Relaxed point defects in Mn5GeSi2 (Cmcm)

Each is one defect in a periodic cell, named by the atoms that it adds and removes. Nearby atoms may have rearranged, and its site needn't be the most stable one. Unless it was free, the lattice is the bulk crystal's, which may come from another functional.

One interstitial H atom (Ge6HMn30Si12, net moment 85.8 μB), relaxed in r2SCAN with the lattice free:
49
Lattice="-12.2088 0 0 -18.3132 -3.5093 9.7551 -36.6263 0.0009 14.6329" pbc="T T T"
Ge -18.328 -0.713 3.658
Si -20.762 -2.088 6.094
Si -15.895 -2.088 6.094
Mn -18.328 -1.847 6.086
Mn -25.963 -0.824 6.088
Mn -22.903 -0.824 6.088
Mn -19.849 -2.669 8.526
Mn -16.808 -2.669 8.526
Mn -24.433 -1.646 8.522
Si -26.879 -1.407 8.534
Si -21.987 -1.407 8.534
Ge -30.537 -0.727 8.525
Mn -26.502 -3.499 9.745
Mn -22.364 -3.499 9.745
Ge -24.433 -2.759 10.969
Si -32.974 -2.086 10.964
Si -28.101 -2.086 10.964
Mn -30.537 -1.853 10.966
Mn -38.168 -0.821 10.966
Mn -35.116 -0.821 10.966
Mn -34.57 -3.502 12.184
Mn -26.505 -3.502 12.184
Mn -32.063 -2.666 13.403
Mn -29.011 -2.666 13.403
Mn -36.642 -1.634 13.403
Si -39.078 -1.401 13.404
Si -34.205 -1.401 13.404
Ge -42.746 -0.729 13.399
Mn -38.719 -3.502 14.623
Mn -34.565 -3.502 14.623
Ge -36.642 -2.76 15.844
Si -45.192 -2.081 15.834
Si -40.3 -2.081 15.834
Mn -42.746 -1.841 15.846
Mn -50.371 -0.818 15.842
Mn -47.329 -0.818 15.842
Mn -46.773 -3.499 17.062
H -42.746 -3.499 17.062
Mn -38.719 -3.499 17.062
Mn -44.275 -2.664 18.279
Mn -41.217 -2.664 18.279
Mn -48.85 -1.64 18.283
Si -51.285 -1.4 18.274
Si -46.416 -1.4 18.274
Mn -50.927 -3.495 19.5
Mn -46.773 -3.495 19.5
Ge -48.85 -2.773 20.71
Mn -58.987 -3.495 21.939
Mn -50.922 -3.495 21.939
